Relaxed crystal structures

CuGe2O5 (Pmma), relaxed in HSE06:
{"group": "Pmma", "cell": {"a": 14.565, "b": 2.968, "c": 5.095}, "sites": [["Cu", "2a", 0, 0, 0], ["Ge", "4j", 0.1403, 0.5, 0.4263], ["O", "4j", 0.0584, 0.5, 0.1806], ["O", "2f", 0.25, 0.5, 0.2875], ["O", "4i", 0.128, 0, 0.6125]]}

MgGe2O5 (Pmma), relaxed in HSE06:
{"group": "Pmma", "cell": {"a": 14.056, "b": 3.012, "c": 4.805}, "sites": [["Mg", "2a", 0, 0, 0], ["Ge", "4j", 0.1335, 0.5, 0.4956], ["O", "4j", 0.057, 0.5, 0.2202], ["O", "2f", 0.25, 0.5, 0.373], ["O", "4i", 0.119, 0, 0.6947]]}

ZnGe2O5 (Pmma), relaxed in HSE06:
{"group": "Pmma", "cell": {"a": 14.249, "b": 3.013, "c": 4.871}, "sites": [["Zn", "2a", 0, 0, 0], ["Ge", "4j", 0.1361, 0.5, 0.4802], ["O", "4j", 0.0572, 0.5, 0.2146], ["O", "2f", 0.25, 0.5, 0.3494], ["O", "4i", 0.123, 0, 0.6751]]}

CuGe2O5 (Pmc21), relaxed in HSE06:
{"group": "Pmc2_1", "cell": {"a": 2.957, "b": 7.623, "c": 10.105}, "sites": [["Cu", "2a", 0, 0.7908, 0.009], ["Ge", "2b", 0.5, 0.1122, 0.845], ["Ge", "2b", 0.5, 0.412, 0.0754], ["O", "2b", 0.5, 0.9423, 0.9591], ["O", "2b", 0.5, 0.3194, 0.917], ["O", "2b", 0.5, 0.6377, 0.0541], ["O", "2a", 0, 0.0982, 0.7496], ["O", "2a", 0, 0.3478, 0.1571]]}

CuGe2O5 (Pnma), relaxed in HSE06:
{"group": "Pnma", "cell": {"a": 10.229, "b": 5.746, "c": 8.206}, "sites": [["Cu", "4a", 0, 0, 0], ["Ge", "4c", 0.2122, 0.25, 0.2528], ["Ge", "4c", 0.2698, 0.75, 0.1277], ["O", "4c", 0.0974, 0.25, 0.0986], ["O", "4c", 0.1024, 0.75, 0.0893], ["O", "4c", 0.1406, 0.25, 0.4463], ["O", "8d", 0.3115, -0.0006, 0.24]]}

PtSi2O5 (Pnma), relaxed in HSE06:
{"group": "Pnma", "cell": {"a": 11.292, "b": 5.646, "c": 8.237}, "sites": [["Pt", "4a", 0, 0, 0], ["Si", "4c", 0.2489, 0.25, 0.1004], ["Si", "4c", 0.259, 0.75, -0.0136], ["O", "4c", 0.1257, 0.25, -0.0051], ["O", "4c", 0.1208, 0.75, 0.0485], ["O", "4c", 0.2266, 0.25, 0.2926], ["O", "8d", 0.3141, 0, 0.0534]]}

PtGe2O5 (Pnma), relaxed in HSE06:
{"group": "Pnma", "cell": {"a": 10.843, "b": 5.901, "c": 8.5}, "sites": [["Pt", "4a", 0, 0, 0], ["Ge", "4c", 0.246, 0.25, 0.1486], ["Ge", "4c", 0.2719, 0.75, 0.0339], ["O", "4c", 0.1261, 0.25, 0.0075], ["O", "4c", 0.1117, 0.75, 0.0738], ["O", "4c", 0.1852, 0.25, 0.3372], ["O", "8d", 0.3298, 0, 0.1173]]}

CuSi2O5 (Pnma), relaxed in HSE06:
{"group": "Pnma", "cell": {"a": 12.289, "b": 5.434, "c": 8.493}, "sites": [["Cu", "4a", 0, 0, 0], ["Si", "4c", 0.2097, 0.25, 0.1684], ["Si", "4c", 0.2393, 0.75, 0.0238], ["O", "4c", 0.0914, 0.25, 0.085], ["O", "4c", 0.1085, 0.75, 0.0006], ["O", "4c", 0.1973, 0.25, 0.3575], ["O", "8d", 0.2737, -0.0005, 0.1176]]}

CrSi2O5 (Pnma), relaxed in r2SCAN:
{"group": "Pnma", "cell": {"a": 12.427, "b": 5.39, "c": 8.339}, "sites": [["Cr", "4a", 0, 0, 0], ["Si", "4c", 0.1999, 0.25, 0.2091], ["Si", "4c", 0.241, 0.75, 0.0579], ["O", "4c", 0.0848, 0.25, 0.1183], ["O", "4c", 0.1153, 0.75, 0.0057], ["O", "4c", 0.1824, 0.25, 0.4012], ["O", "8d", 0.2659, -0.0004, 0.1609]]}

CuSi2O5 (Pnnm), relaxed in r2SCAN:
{"group": "Pnnm", "cell": {"a": 10.065, "b": 7.854, "c": 5.491}, "sites": [["Cu", "4e", 0, 0, 0.2499], ["Si", "4g", 0.22, 0.2427, 0], ["Si", "4g", 0.2674, 0.1194, 0.5], ["O", "4g", 0.1043, 0.1015, 0], ["O", "4g", 0.1072, 0.0971, 0.5], ["O", "4g", 0.1606, 0.4346, 0], ["O", "8h", 0.3089, 0.2203, 0.2499]]}

MgGe2O5 (Pnma), relaxed in r2SCAN:
{"group": "Pnma", "cell": {"a": 8.914, "b": 2.995, "c": 14.255}, "sites": [["Mg", "4c", 0.0081, 0.25, 0.0975], ["Ge", "4c", 0.6828, 0.75, 0.0329], ["Ge", "4c", 0.2346, 0.75, 0.2535], ["O", "4c", 0.8803, 0.75, 0.0366], ["O", "4c", 0.123, 0.75, 0.1561], ["O", "4c", 0.625, 0.25, 0.9778], ["O", "4c", 0.6166, 0.75, 0.1483], ["O", "4c", 0.3453, 0.25, 0.2665]]}

CuGe2O5 (Pnma), relaxed in HSE06:
{"group": "Pnma", "cell": {"a": 9.847, "b": 2.96, "c": 14.837}, "sites": [["Cu", "4c", 0.9841, 0.25, 0.1073], ["Ge", "4c", 0.6994, 0.75, 0.0485], ["Ge", "4c", 0.2092, 0.75, 0.2393], ["O", "4c", 0.8774, 0.75, 0.0582], ["O", "4c", 0.0886, 0.75, 0.1544], ["O", "4c", 0.6502, 0.25, 0.9935], ["O", "4c", 0.6271, 0.75, 0.1561], ["O", "4c", 0.3066, 0.25, 0.2335]]}

PdSi2O5 (Pnma), relaxed in HSE06:
{"group": "Pnma", "cell": {"a": 13.442, "b": 5.455, "c": 8.676}, "sites": [["Pd", "4a", 0, 0, 0], ["Si", "4c", 0.2017, 0.25, 0.152], ["Si", "4c", 0.2243, 0.75, -0.0065], ["O", "4c", 0.0847, 0.25, 0.1047], ["O", "4c", 0.1052, 0.75, -0.0411], ["O", "4c", 0.2126, 0.25, 0.3363], ["O", "8d", 0.2518, -0.0004, 0.0864]]}

MnGe2O5 (Pnma), relaxed in HSE06:
{"group": "Pnma", "cell": {"a": 9.248, "b": 3.018, "c": 14.868}, "sites": [["Mn", "4c", 0.0119, 0.25, 0.0984], ["Ge", "4c", 0.6859, 0.75, 0.0358], ["Ge", "4c", 0.2304, 0.75, 0.2567], ["O", "4c", 0.8764, 0.75, 0.036], ["O", "4c", 0.1226, 0.75, 0.163], ["O", "4c", 0.6297, 0.25, 0.9845], ["O", "4c", 0.6231, 0.75, 0.1465], ["O", "4c", 0.3347, 0.25, 0.2645]]}
